Relaxed point defects in Sm6MoO12 (R-3)

Each is one defect in a periodic cell, named by the atoms that it adds and removes. Nearby atoms may have rearranged, and its site needn't be the most stable one. Unless it was free, the lattice is the bulk crystal's, which may come from another functional.

O in place of one Sm atom (Mo3O37Sm17, charge -4, atomic moments summing to 0.8 μB), loosely relaxed in r2SCAN:
57
Lattice="0 0 -9.5708 4.9895 -8.642 0 -4.9895 -8.642 0" pbc="T T T"
Mo -4.957 -8.638 -9.566
Sm 0.868 -13.758 -9.262
Sm -2.319 -11.172 -9.329
Sm 1.508 -9.699 -9.321
O -1.245 -13.17 -8.865
O 2.1 -11.822 -8.881
O -0.751 -9.609 -8.851
O 3.401 -8.438 -8.591
O -3.728 -7.531 -8.527
O 0.578 -1.604 -8.488
O -0.585 -4.249 -7.514
O -1.166 -6.978 -7.441
O 1.527 -6.106 -7.384
O 0.843 -13.412 -6.959
O -1.993 -11.276 -7.005
O 1.349 -9.844 -6.981
Sm 2.403 -11.88 -6.543
Sm -0.793 -9.346 -6.512
O -0.616 -15.575 -6.441
Sm -1.417 -13.446 -6.432
Mo -0.076 -5.777 -6.398
Sm -3.45 -6.854 -6.167
Sm 0.887 -2.219 -6.181
Sm 2.651 -8.143 -5.991
O 3.785 -10.274 -5.714
O -2.882 -8.999 -5.728
O 0.944 -4.444 -5.394
O 0.281 -7.312 -5.332
O -1.638 -5.33 -5.338
O 2.464 -5.91 -4.702
O -0.906 -12.384 -4.355
O 1.72 -11.808 -4.147
O -0.473 -9.783 -4.105
O 2.753 -8.564 -3.858
O -3.633 -7.014 -3.943
O 0.894 -2.038 -3.83
Sm 3.62 -10.508 -3.389
Sm -2.663 -8.984 -3.393
Mo 0.053 -11.46 -3.096
Sm 1.702 -4.177 -3.097
Sm -2.466 -5.36 -2.982
Sm 0.875 -7.911 -2.91
O -0.68 -3.975 -2.573
O -1.321 -7.369 -2.464
O 2.057 -6.15 -2.228
O -1.556 -11.254 -2.074
O 1.113 -10.176 -2.055
O 0.618 -12.864 -1.975
O 4.019 -9.932 -1.083
O -3.338 -9.058 -1.064
O -0.362 -15.702 -0.845
O -2.084 -5.473 -0.635
O 1.333 -4.147 -0.586
O 0.74 -7.701 -0.502
Sm -0.789 -3.586 -0.271
Sm -1.536 -7.631 -0.191
Sm 2.408 -6.191 -0.122

O in place of one Mo atom (Mo2O37Sm18, charge -2, atomic moments summing to 1.7 μB), loosely relaxed in r2SCAN:
57
Lattice="0 0 -9.5708 4.9895 -8.642 0 -4.9895 -8.642 0" pbc="T T T"
Sm -2.361 -11.09 -9.36
Sm 1.505 -9.711 -9.394
Sm 0.861 -13.742 -9.286
O -1.328 -13.19 -8.891
O -0.751 -9.573 -8.863
O 2.066 -11.844 -8.825
O 3.29 -8.043 -8.669
O 0.558 -1.987 -8.5
O -3.486 -7.043 -8.435
O -0.938 -7.039 -7.389
O 1.643 -6.142 -7.389
O -0.541 -4.306 -7.441
O -1.987 -11.209 -6.98
O 1.365 -9.836 -7.043
O 0.725 -13.37 -6.92
Sm -1.527 -13.352 -6.583
Sm 2.35 -11.888 -6.573
Sm -0.791 -9.322 -6.582
Mo 0 -5.771 -6.378
Sm -3.46 -6.781 -6.227
Sm 0.881 -2.178 -6.221
Sm 2.659 -8.224 -6.107
O 3.728 -10.243 -5.755
O -0.741 -15.353 -5.71
O -2.9 -8.92 -5.735
O 1.126 -4.503 -5.378
O 0.553 -7.312 -5.257
O -1.588 -5.457 -5.318
O -1.124 -12.804 -4.254
O -0.521 -10.031 -4.262
O 1.623 -11.864 -4.194
O 2.919 -8.346 -3.852
O 0.778 -1.925 -3.855
O -3.721 -7.06 -3.769
Sm -0.825 -15.06 -3.428
Sm 3.526 -10.5 -3.391
Sm -2.642 -9.036 -3.381
Mo -0.034 -11.569 -3.172
Sm -2.346 -5.38 -2.974
Sm 1.507 -3.944 -3.046
Sm 0.828 -7.992 -2.935
O -1.281 -7.385 -2.564
O -0.732 -3.867 -2.641
O 2.065 -6.086 -2.533
O 0.452 -13.182 -2.171
O -1.628 -11.296 -2.176
O 0.885 -10.345 -2.089
O 3.431 -10.111 -1.156
O -3.028 -9.193 -1.069
O -0.66 -15.648 -0.867
O 1.282 -4.078 -0.756
O 0.747 -7.712 -0.651
O -2.058 -5.398 -0.73
Sm -0.836 -3.427 -0.257
Sm -1.612 -7.577 -0.153
Sm 2.155 -6.032 -0.189
O 4.354 -8.151 -0.03

O in place of one Mo atom (Mo2O37Sm18, charge -4), loosely relaxed in r2SCAN:
57
Lattice="0 0 -9.5708 4.9895 -8.642 0 -4.9895 -8.642 0" pbc="T T T"
Sm -2.433 -11.025 -9.405
Sm 1.53 -9.725 -9.403
O 4.414 -8.017 -9.429
Sm 0.853 -13.766 -9.271
O -1.328 -13.139 -8.881
O 2.057 -11.862 -8.786
O -0.75 -9.578 -8.839
O 3.173 -8.063 -8.664
O 0.554 -2.107 -8.456
O -3.328 -6.959 -8.365
O -0.825 -7.066 -7.434
O 1.662 -6.107 -7.391
O -0.62 -4.356 -7.413
O -1.978 -11.193 -6.956
O 1.349 -9.85 -7.02
O 0.704 -13.359 -6.887
Sm -1.546 -13.328 -6.591
Sm 2.344 -11.885 -6.553
Sm -0.804 -9.326 -6.583
Mo -0.004 -5.787 -6.401
Sm 0.869 -2.169 -6.268
Sm -3.487 -6.783 -6.186
Sm 2.652 -8.228 -6.145
O 3.726 -10.233 -5.769
O -2.917 -8.907 -5.77
O -0.756 -15.352 -5.7
O 1.13 -4.494 -5.406
O 0.571 -7.312 -5.252
O -1.611 -5.506 -5.32
O -1.118 -12.842 -4.265
O -0.524 -10.06 -4.283
O 1.642 -11.864 -4.166
O 2.93 -8.353 -3.862
O 0.796 -1.916 -3.836
O -3.735 -7.07 -3.735
Sm -0.827 -15.077 -3.382
Sm 3.56 -10.504 -3.378
Sm -2.616 -9.04 -3.315
Mo -0.059 -11.576 -3.157
Sm 1.495 -3.968 -3.082
Sm -2.355 -5.365 -2.987
Sm 0.844 -7.995 -2.941
O -1.228 -7.319 -2.658
O -0.711 -3.899 -2.693
O 2.06 -6.1 -2.555
O 0.451 -13.175 -2.17
O -1.665 -11.363 -2.216
O 0.772 -10.334 -2.063
O 3.318 -10.239 -1.199
O -2.877 -9.141 -1.128
O -0.653 -15.523 -0.836
O -2.083 -5.385 -0.765
O 1.275 -4.094 -0.795
O 0.75 -7.703 -0.671
Sm -1.597 -7.587 -0.207
Sm 2.207 -6.036 -0.192
Sm -0.837 -3.415 -0.245

O in place of one Mo atom (Mo2O37Sm18, charge -6), loosely relaxed in r2SCAN:
57
Lattice="0 0 -9.5708 4.9895 -8.642 0 -4.9895 -8.642 0" pbc="T T T"
Sm 0.749 -13.793 -9.412
Sm 1.598 -9.651 -9.38
Sm -2.467 -10.996 -9.327
O 2.025 -11.867 -8.878
O -1.366 -13.081 -8.839
O -0.726 -9.583 -8.846
O 2.811 -8.04 -8.462
O -3.424 -6.955 -8.468
O 0.374 -2.364 -8.3
O -4.076 -9.609 -8.15
O -0.723 -4.497 -7.622
O -0.932 -7.114 -7.416
O 1.578 -5.885 -7.438
O 1.309 -9.982 -6.953
O 0.69 -13.353 -6.931
O -1.995 -11.175 -6.89
Sm -1.527 -13.313 -6.582
Sm 2.375 -11.94 -6.624
Sm -0.77 -9.302 -6.571
Mo -0.004 -5.755 -6.487
Sm 2.675 -8.279 -6.268
Sm -3.512 -6.783 -6.289
Sm 0.924 -2.027 -6.092
O -0.771 -15.362 -5.795
O 3.73 -10.272 -5.758
O -2.83 -8.832 -5.661
O 0.597 -7.337 -5.379
O -1.675 -5.435 -5.406
O 0.951 -4.447 -5.366
O -1.151 -12.762 -4.253
O 1.607 -11.805 -4.291
O -0.561 -9.938 -4.237
O 2.96 -8.333 -3.824
O -3.77 -7.006 -3.806
O 0.759 -1.843 -3.772
Sm -0.879 -15.032 -3.355
Sm 3.465 -10.461 -3.355
Sm -2.647 -8.937 -3.317
Mo -0.014 -11.493 -3.16
Sm -2.374 -5.351 -3.112
Sm 0.816 -7.97 -3.046
Sm 1.516 -3.904 -3.028
O -1.256 -7.265 -2.714
O 1.931 -6.049 -2.694
O -0.738 -3.878 -2.72
O 0.622 -12.979 -2.22
O 0.957 -10.244 -2.181
O -1.557 -11.341 -2.132
O -0.659 -15.124 -1.162
O 3.46 -10.234 -1.151
O -2.832 -9.162 -1.135
O -2.132 -5.425 -0.857
O 0.719 -7.703 -0.791
O 1.285 -4.081 -0.784
Sm -0.914 -3.561 -0.36
Sm -1.603 -7.585 -0.21
Sm 2.358 -6.171 -0.238

O in place of one Mo atom (Mo2O37Sm18, charge -1, atomic moments summing to 2.5 μB), loosely relaxed in r2SCAN:
57
Lattice="0 0 -9.5708 4.9895 -8.642 0 -4.9895 -8.642 0" pbc="T T T"
O 4.399 -8.091 -9.551
Sm -2.34 -11.103 -9.356
Sm 1.523 -9.709 -9.392
Sm 0.839 -13.753 -9.314
O -1.323 -13.175 -8.891
O 2.033 -11.86 -8.855
O -0.739 -9.584 -8.877
O 3.299 -8.015 -8.656
O -3.508 -7.186 -8.463
O 0.487 -1.977 -8.491
O -1.002 -7.009 -7.4
O 1.622 -6.128 -7.394
O -0.523 -4.269 -7.436
O 0.747 -13.424 -6.97
O -2.026 -11.21 -6.998
O 1.357 -9.837 -7.049
Sm -1.521 -13.356 -6.587
Sm 2.342 -11.89 -6.592
Sm -0.805 -9.31 -6.598
Mo -0.003 -5.765 -6.371
Sm -3.462 -6.792 -6.174
Sm 0.864 -2.194 -6.155
Sm 2.665 -8.226 -6.115
O -0.742 -15.344 -5.7
O 3.715 -10.256 -5.74
O -2.908 -8.933 -5.727
O 1.114 -4.513 -5.358
O 0.539 -7.316 -5.287
O -1.592 -5.449 -5.317
O -0.514 -10.018 -4.265
O -1.122 -12.783 -4.249
O 1.609 -11.876 -4.219
O 2.926 -8.343 -3.854
O -3.714 -7.047 -3.798
O 0.772 -1.922 -3.84
Sm -0.833 -15.058 -3.414
Sm 3.503 -10.502 -3.387
Sm -2.631 -9.032 -3.395
Mo -0.021 -11.555 -3.188
Sm 0.84 -7.987 -2.953
Sm -2.343 -5.382 -2.97
Sm 1.51 -3.935 -3.017
O -1.275 -7.384 -2.572
O -0.741 -3.867 -2.621
O 2.061 -6.075 -2.534
O 0.455 -13.164 -2.166
O -1.61 -11.247 -2.162
O 0.967 -10.344 -2.117
O 3.493 -10.107 -1.119
O -3.033 -9.184 -1.062
O -0.648 -15.612 -0.858
O 0.76 -7.718 -0.666
O -2.075 -5.433 -0.71
O 1.279 -4.065 -0.727
Sm -0.865 -3.484 -0.264
Sm -1.55 -7.594 -0.192
Sm 2.166 -6.036 -0.19

O in place of one Mo atom (Mo2O37Sm18, charge -3, atomic moments summing to 0.9 μB), loosely relaxed in r2SCAN:
57
Lattice="0 0 -9.5708 4.9895 -8.642 0 -4.9895 -8.642 0" pbc="T T T"
O 4.446 -8.058 -9.523
Sm -2.432 -11.008 -9.393
Sm 1.52 -9.709 -9.396
Sm 0.854 -13.717 -9.288
O -1.338 -13.166 -8.902
O 2.049 -11.84 -8.806
O -0.74 -9.571 -8.838
O 3.319 -8.012 -8.66
O -3.517 -7.066 -8.43
O 0.556 -2.078 -8.446
O -0.983 -7.066 -7.384
O 1.615 -6.151 -7.415
O -0.632 -4.377 -7.434
O -1.969 -11.208 -6.96
O 1.374 -9.835 -7.039
O 0.72 -13.382 -6.924
Sm -1.545 -13.349 -6.605
Sm 2.331 -11.886 -6.551
Sm -0.795 -9.325 -6.57
Mo -0.026 -5.792 -6.393
Sm 0.88 -2.168 -6.253
Sm -3.454 -6.783 -6.185
Sm 2.661 -8.233 -6.103
O -2.913 -8.911 -5.763
O -0.74 -15.356 -5.718
O 3.721 -10.248 -5.748
O 1.112 -4.515 -5.412
O 0.56 -7.34 -5.273
O -1.59 -5.49 -5.289
O -1.108 -12.828 -4.279
O -0.514 -10.042 -4.256
O 1.634 -11.869 -4.177
O 2.934 -8.345 -3.852
O -3.72 -7.053 -3.767
O 0.789 -1.917 -3.83
Sm -0.818 -15.054 -3.433
Sm 3.549 -10.503 -3.364
Sm -2.623 -9.036 -3.316
Mo -0.049 -11.576 -3.162
Sm 1.492 -3.96 -3.089
Sm -2.348 -5.363 -2.959
Sm 0.838 -8.003 -2.947
O -0.723 -3.878 -2.653
O -1.232 -7.322 -2.621
O 2.074 -6.094 -2.545
O 0.45 -13.192 -2.163
O -1.641 -11.366 -2.202
O 0.836 -10.351 -2.068
O 3.402 -10.14 -1.154
O -2.906 -9.117 -1.121
O -0.64 -15.598 -0.854
O 1.276 -4.068 -0.796
O 0.768 -7.715 -0.666
O -2.075 -5.398 -0.713
Sm -1.598 -7.599 -0.202
Sm 2.153 -6.005 -0.208
Sm -0.828 -3.395 -0.226

O in place of one Mo atom (Mo2O37Sm18, charge -5, atomic moments summing to 0.9 μB), loosely relaxed in r2SCAN:
57
Lattice="0 0 -9.5708 4.9895 -8.642 0 -4.9895 -8.642 0" pbc="T T T"
Sm 0.757 -13.819 -9.404
Sm -2.382 -11.027 -9.382
Sm 1.599 -9.669 -9.386
O -1.348 -13.103 -8.85
O 2.037 -11.878 -8.857
O -0.725 -9.574 -8.856
O 2.847 -8.108 -8.46
O -3.464 -7.044 -8.479
O 0.37 -1.938 -8.51
O -3.941 -9.415 -8.115
O -0.916 -7.002 -7.474
O -0.558 -4.237 -7.471
O 1.594 -5.907 -7.415
O 0.692 -13.395 -6.954
O -2.081 -11.18 -6.982
O 1.253 -9.977 -6.928
Sm -1.522 -13.311 -6.578
Sm 2.336 -11.936 -6.604
Sm -0.832 -9.287 -6.604
Mo 0.003 -5.733 -6.459
Sm 2.636 -8.266 -6.268
Sm -3.563 -6.801 -6.262
Sm 0.853 -2.159 -6.066
O -0.801 -15.357 -5.782
O 3.717 -10.255 -5.787
O -2.905 -8.895 -5.692
O 0.544 -7.309 -5.373
O -1.673 -5.448 -5.417
O 1.034 -4.473 -5.313
O -1.113 -12.769 -4.254
O 1.62 -11.82 -4.284
O -0.586 -9.963 -4.259
O 2.942 -8.35 -3.825
O -3.763 -7.004 -3.832
O 0.756 -1.896 -3.811
Sm -0.891 -15.062 -3.353
Sm 3.448 -10.482 -3.344
Sm -2.663 -8.965 -3.344
Mo -0.007 -11.512 -3.174
Sm -2.358 -5.35 -3.1
Sm 0.803 -7.968 -3.046
Sm 1.513 -3.931 -2.987
O -1.283 -7.294 -2.695
O 1.939 -6.061 -2.661
O -0.728 -3.893 -2.689
O 0.642 -12.971 -2.197
O 0.965 -10.233 -2.211
O -1.544 -11.371 -2.118
O -0.652 -15.157 -1.152
O -2.865 -9.181 -1.161
O 3.474 -10.268 -1.143
O 0.723 -7.723 -0.79
O -2.119 -5.443 -0.827
O 1.284 -4.085 -0.711
Sm -1.59 -7.616 -0.254
Sm -0.914 -3.585 -0.331
Sm 2.363 -6.21 -0.217

Sm in place of one O atom (Mo3O35Sm19, charge +3, atomic moments summing to 1.8 μB), loosely relaxed in r2SCAN:
57
Lattice="0 0 -9.5708 4.9895 -8.642 0 -4.9895 -8.642 0" pbc="T T T"
Sm -2.344 -11.068 -9.415
Sm 0.831 -13.299 -9.285
Sm 1.519 -9.697 -9.333
Mo 4.821 -8.9 -9.321
O 0.501 -15.766 -9.025
O -1.316 -13.102 -8.931
O -0.716 -9.584 -8.912
O 2.243 -11.724 -8.806
O 3.236 -8.286 -8.523
O 0.488 -1.758 -8.464
O 1.487 -6.144 -7.505
O -0.485 -4.248 -7.39
O -1.196 -7.048 -7.343
O -2.084 -11.201 -7.07
O 0.779 -13.422 -7.033
O 1.294 -9.913 -7.02
Sm -1.495 -13.31 -6.669
Sm -0.825 -9.362 -6.552
Sm 2.378 -11.896 -6.488
Mo 0.04 -5.772 -6.369
Sm 2.602 -8.293 -6.165
Sm -3.467 -6.836 -6.2
Sm 0.842 -2.285 -6.128
O -0.795 -15.349 -5.889
O 3.738 -10.228 -5.717
O -2.948 -8.974 -5.736
O -1.669 -5.424 -5.386
O 0.48 -7.295 -5.296
O 1.099 -4.628 -5.293
O -1.071 -12.669 -4.342
O 1.79 -11.863 -4.178
O -0.407 -9.894 -4.223
O 2.867 -8.305 -3.855
O -3.787 -7.052 -3.853
O 0.791 -1.991 -3.836
Sm -0.96 -14.922 -3.726
Sm -2.478 -9.277 -3.485
Sm 3.555 -10.39 -3.407
Sm -2.266 -5.093 -3.27
Mo 0.012 -11.555 -3.164
Sm 0.79 -7.989 -3.001
Sm 1.517 -3.96 -2.93
O 2.166 -6.093 -2.477
O -0.744 -3.787 -2.47
O -1.46 -7.484 -2.394
O 0.433 -13.456 -2.197
O -1.709 -11.201 -2.182
O 1.044 -10.457 -2.037
Sm -3.63 -7.051 -1.626
O 3.826 -9.85 -0.99
O -3.357 -9.076 -0.85
O 0.889 -7.705 -0.702
O -2.211 -5.522 -0.656
O 1.306 -4.173 -0.621
Sm 2.37 -6.083 -0.194
Sm -0.805 -3.643 -0.18
Sm -1.132 -7.52 -0.003

Sm in place of one O atom (Mo3O35Sm19, charge +5), loosely relaxed in r2SCAN:
57
Lattice="0 0 -9.5708 4.9895 -8.642 0 -4.9895 -8.642 0" pbc="T T T"
Sm -2.258 -11.118 -9.385
Sm 1.553 -9.564 -9.281
O -1.384 -13.221 -8.97
O -0.711 -9.584 -8.919
O 2.171 -11.707 -8.752
O 0.505 -1.84 -8.606
O -3.827 -7.798 -8.326
Sm -0.753 -15.255 -8.151
O 3.541 -8.706 -8.233
O 0.138 -4.936 -8.04
O -1.054 -7.083 -7.379
O -2.124 -11.149 -7.055
O 2.211 -6.309 -7.076
O 0.555 -13.75 -6.964
O 1.227 -9.911 -6.925
Sm -0.863 -9.295 -6.625
Sm 2.12 -11.911 -6.444
Mo 0.131 -5.784 -6.4
Sm -1.639 -13.035 -6.238
Sm -3.053 -6.775 -6.209
Sm 0.775 -1.999 -6.172
Sm 2.529 -8.439 -6.028
O 3.598 -10.451 -5.684
O -2.907 -8.901 -5.673
O -1.437 -5.187 -5.568
O 1.062 -4.383 -5.51
O 0.493 -7.283 -5.341
O -0.501 -10.004 -4.275
O 1.524 -11.885 -4.215
O -1.201 -12.837 -4.08
O -3.83 -6.899 -4.025
O 0.714 -1.872 -3.862
O 2.992 -8.236 -3.826
Sm 3.455 -10.491 -3.392
Sm -2.713 -8.965 -3.424
Mo -0.026 -11.395 -3.152
Sm 1.49 -3.865 -3.081
Sm -0.826 -15.03 -2.954
Sm -2.386 -5.348 -2.99
Sm 0.819 -7.886 -2.901
O -1.357 -7.367 -2.54
O -0.836 -3.819 -2.549
O 1.967 -6.006 -2.42
O 0.504 -13.111 -2.173
O -1.572 -11.117 -2.143
O 1.087 -10.342 -2.067
O 3.855 -9.871 -1.051
O -3.361 -9.077 -1.047
O 1.262 -3.82 -0.862
O -0.517 -15.82 -0.747
O 0.7 -7.672 -0.622
O -2.2 -5.441 -0.643
Sm -0.862 -3.575 -0.269
Sm -1.566 -7.58 -0.164
Sm 1.742 -5.787 -0.128
Sm 0.865 -13.2 -0.023
Mo 0.112 -0.353 -0.043

Sm in place of one O atom (Mo3O35Sm19, charge +4, atomic moments summing to 0.8 μB), loosely relaxed in r2SCAN:
57
Lattice="0 0 -9.5708 4.9895 -8.642 0 -4.9895 -8.642 0" pbc="T T T"
Sm -2.351 -11.075 -9.389
Sm 0.839 -13.313 -9.253
Sm 1.523 -9.696 -9.328
Mo 4.826 -8.892 -9.316
O 0.577 -15.799 -8.976
O -1.31 -13.109 -8.938
O -0.717 -9.588 -8.914
O 2.241 -11.731 -8.808
O 3.252 -8.276 -8.528
O 0.493 -1.738 -8.452
O 1.496 -6.139 -7.483
O -0.486 -4.255 -7.404
O -1.205 -7.041 -7.349
O -2.094 -11.196 -7.076
O 0.773 -13.414 -7.021
O 1.292 -9.917 -7.019
Sm -1.5 -13.306 -6.665
Sm -0.819 -9.357 -6.585
Sm 2.387 -11.894 -6.507
Mo 0.031 -5.773 -6.375
Sm 2.591 -8.301 -6.168
Sm -3.482 -6.835 -6.208
Sm 0.838 -2.279 -6.121
O -0.807 -15.35 -5.889
O 3.73 -10.246 -5.682
O -2.924 -8.97 -5.715
O -1.702 -5.407 -5.402
O 0.449 -7.312 -5.296
O 1.056 -4.626 -5.271
O -1.091 -12.661 -4.347
O 1.7 -11.882 -4.155
O -0.385 -10.018 -4.237
O 2.862 -8.298 -3.86
O -3.802 -7.051 -3.832
O 0.812 -1.971 -3.81
Sm -0.972 -14.923 -3.745
Sm -2.465 -9.265 -3.507
Sm 3.567 -10.373 -3.389
Sm -2.24 -5.134 -3.277
Mo 0.024 -11.562 -3.17
Sm 0.81 -7.95 -2.99
Sm 1.512 -3.96 -2.937
O 2.159 -6.091 -2.475
O -0.749 -3.79 -2.494
O -1.466 -7.474 -2.408
O 0.424 -13.333 -2.235
O -1.58 -11.238 -2.178
O 1.046 -10.439 -2.057
Sm -3.65 -7.07 -1.613
O 3.838 -9.849 -0.987
O -3.337 -9.099 -0.886
O 0.88 -7.702 -0.696
O -2.223 -5.523 -0.682
O 1.308 -4.15 -0.642
Sm 2.34 -6.07 -0.175
Sm -0.806 -3.638 -0.19
Sm -1.137 -7.528 0

Sm in place of one O atom (Mo3O35Sm19, charge +2, atomic moments summing to 0.9 μB), loosely relaxed in r2SCAN:
57
Lattice="0 0 -9.5708 4.9895 -8.642 0 -4.9895 -8.642 0" pbc="T T T"
Sm -2.32 -11.069 -9.443
Sm 1.535 -9.687 -9.351
Sm 0.862 -13.356 -9.223
Mo 4.812 -8.822 -9.237
O -1.31 -13.167 -8.943
O -0.688 -9.604 -8.897
O 2.21 -11.738 -8.792
O 0.775 -15.883 -8.739
O 3.215 -8.152 -8.577
O 0.585 -1.778 -8.522
O 1.471 -6.106 -7.522
O -1.179 -7.033 -7.38
O -0.52 -4.219 -7.376
O -2.061 -11.206 -7.069
O 0.765 -13.405 -6.984
O 1.315 -9.9 -7.028
Sm -1.531 -13.318 -6.676
Sm -0.816 -9.358 -6.557
Sm 2.371 -11.89 -6.456
Mo 0.014 -5.769 -6.385
Sm 2.605 -8.291 -6.167
Sm -3.483 -6.852 -6.222
Sm 0.844 -2.261 -6.167
O -0.804 -15.349 -5.89
O 3.738 -10.218 -5.712
O -2.929 -8.968 -5.734
O -1.667 -5.455 -5.372
O 0.491 -7.293 -5.324
O 1.102 -4.61 -5.32
O -1.062 -12.673 -4.36
O 1.805 -11.888 -4.151
O -0.404 -9.898 -4.233
O 2.856 -8.308 -3.871
O 0.782 -1.975 -3.851
O -3.842 -7.093 -3.822
Sm -0.99 -14.92 -3.731
Sm -2.475 -9.266 -3.457
Sm 3.554 -10.387 -3.366
Mo 0.027 -11.577 -3.167
Sm -2.248 -5.172 -3.198
Sm 0.77 -8.002 -3.02
Sm 1.499 -3.943 -2.957
O -1.443 -7.426 -2.483
O 2.107 -6.086 -2.523
O -0.754 -3.784 -2.468
O 0.412 -13.435 -2.193
O -1.705 -11.223 -2.206
O 1.045 -10.434 -2.054
Sm -3.781 -7.076 -1.594
O 3.835 -9.89 -0.917
O -3.182 -9.045 -0.913
O 0.832 -7.721 -0.725
O -2.229 -5.53 -0.677
O 1.297 -4.14 -0.655
Sm 2.291 -6.078 -0.23
Sm -0.792 -3.57 -0.161
Sm -1.228 -7.578 -0.06

Mo in place of one O atom (Mo4O35Sm18, charge +2), loosely relaxed in r2SCAN:
57
Lattice="0 0 -9.5708 4.9895 -8.642 0 -4.9895 -8.642 0" pbc="T T T"
Sm -2.465 -10.951 -9.493
Sm 0.984 -13.724 -9.391
Sm 1.46 -9.711 -9.346
O -1.364 -13.899 -9.099
O -0.761 -9.53 -8.963
Sm 0.661 -5.714 -9.048
O 2.117 -11.807 -8.914
O -3.708 -7.321 -8.667
O 3.301 -8.223 -8.593
O 0.487 -1.57 -8.61
O -0.874 -6.952 -7.462
O -0.342 -4.267 -7.4
O -2.009 -11.341 -7.243
O 0.791 -13.45 -7.121
O 1.696 -6.171 -7.123
O 1.328 -9.91 -7.041
Sm -1.418 -13.43 -6.625
Sm 2.396 -11.913 -6.613
Sm -0.808 -9.407 -6.64
Sm -3.446 -6.866 -6.274
Sm 0.876 -2.249 -6.308
Sm 2.684 -8.269 -6.198
Mo -0.02 -5.819 -6.049
O -0.655 -15.41 -5.797
O 3.774 -10.284 -5.795
O -2.87 -8.992 -5.824
O -1.669 -5.401 -5.32
O 0.399 -7.368 -5.153
O 1.055 -4.613 -5.167
O -1.076 -12.824 -4.261
O 1.64 -11.842 -4.259
O -0.446 -10.037 -4.278
O 2.93 -8.291 -3.931
O -3.555 -7.013 -3.906
O 0.906 -2.034 -3.913
Sm -0.669 -15.07 -3.525
Sm 3.637 -10.443 -3.503
Sm -2.568 -9.065 -3.481
Mo 0.068 -11.558 -3.226
Sm 0.937 -8.089 -2.881
Sm -2.22 -5.388 -2.925
Sm 1.635 -3.967 -2.935
O -0.717 -3.776 -2.578
O -1.186 -7.432 -2.5
O 0.632 -13.141 -2.17
O -1.569 -11.24 -2.172
O 2.478 -6.179 -2.17
O 1.022 -10.341 -2.1
O 3.729 -9.71 -1.225
O -3.381 -8.99 -1.207
O 1.234 -3.957 -0.674
O 1.047 -7.627 -0.6
Mo 3.208 -6.835 -0.453
O -1.725 -5.436 -0.521
Sm -1.708 -7.692 -0.262
Sm -0.854 -3.114 -0.315
Mo -0.05 -17.064 -0.195

Mo in place of one O atom (Mo4O35Sm18, charge +4, atomic moments summing to 1.6 μB), loosely relaxed in r2SCAN:
57
Lattice="0 0 -9.5708 4.9895 -8.642 0 -4.9895 -8.642 0" pbc="T T T"
Sm 0.955 -13.532 -9.52
Mo 0.044 -0.136 -9.544
Sm -2.242 -11.157 -9.335
Sm 1.508 -9.658 -9.325
O -1.322 -13.377 -8.859
O -0.759 -9.564 -8.899
O 2.135 -11.822 -8.733
O -3.763 -7.272 -8.58
O 0.563 -1.574 -8.498
O 3.358 -8.549 -8.347
Mo -0.74 -15.368 -8.162
O 0.18 -4.914 -7.953
O -1.134 -7.074 -7.355
O 2.439 -6.371 -7.207
O 0.414 -13.862 -7.02
O -2.096 -11.197 -7.037
O 1.226 -9.891 -6.955
Sm -0.871 -9.297 -6.608
Sm 2.022 -11.893 -6.439
Mo -0.017 -5.776 -6.359
Sm -1.649 -13.153 -6.281
Sm -3.211 -6.832 -6.225
Sm 2.62 -8.413 -6.086
Sm 0.789 -2.093 -6.144
O 3.59 -10.512 -5.729
O -2.95 -8.938 -5.71
O -1.567 -5.205 -5.547
O 0.558 -7.262 -5.403
O 1.031 -4.473 -5.443
O -0.516 -10.053 -4.269
O 1.54 -11.923 -4.19
O -1.176 -12.871 -4.071
O -3.821 -6.897 -3.981
O 3.029 -8.218 -3.857
O 0.726 -1.896 -3.872
Sm 3.472 -10.463 -3.373
Sm -2.756 -8.938 -3.401
Mo -0.021 -11.434 -3.13
Sm -0.83 -14.993 -2.953
Sm -2.343 -5.316 -3.005
Sm 1.513 -3.865 -3.026
Sm 0.843 -7.907 -2.927
O -1.316 -7.363 -2.618
O -0.791 -3.776 -2.553
O 1.948 -6.013 -2.447
O 0.542 -13.117 -2.109
O -1.545 -11.158 -2.092
O 1.106 -10.325 -2.114
O 3.868 -9.827 -1.06
O -3.413 -8.935 -1.104
O 1.296 -3.864 -0.78
O -0.754 -15.639 -0.689
O 0.718 -7.74 -0.657
O -1.999 -5.41 -0.704
Sm -0.83 -3.485 -0.276
Sm -1.564 -7.585 -0.235
Sm 1.824 -5.899 -0.096
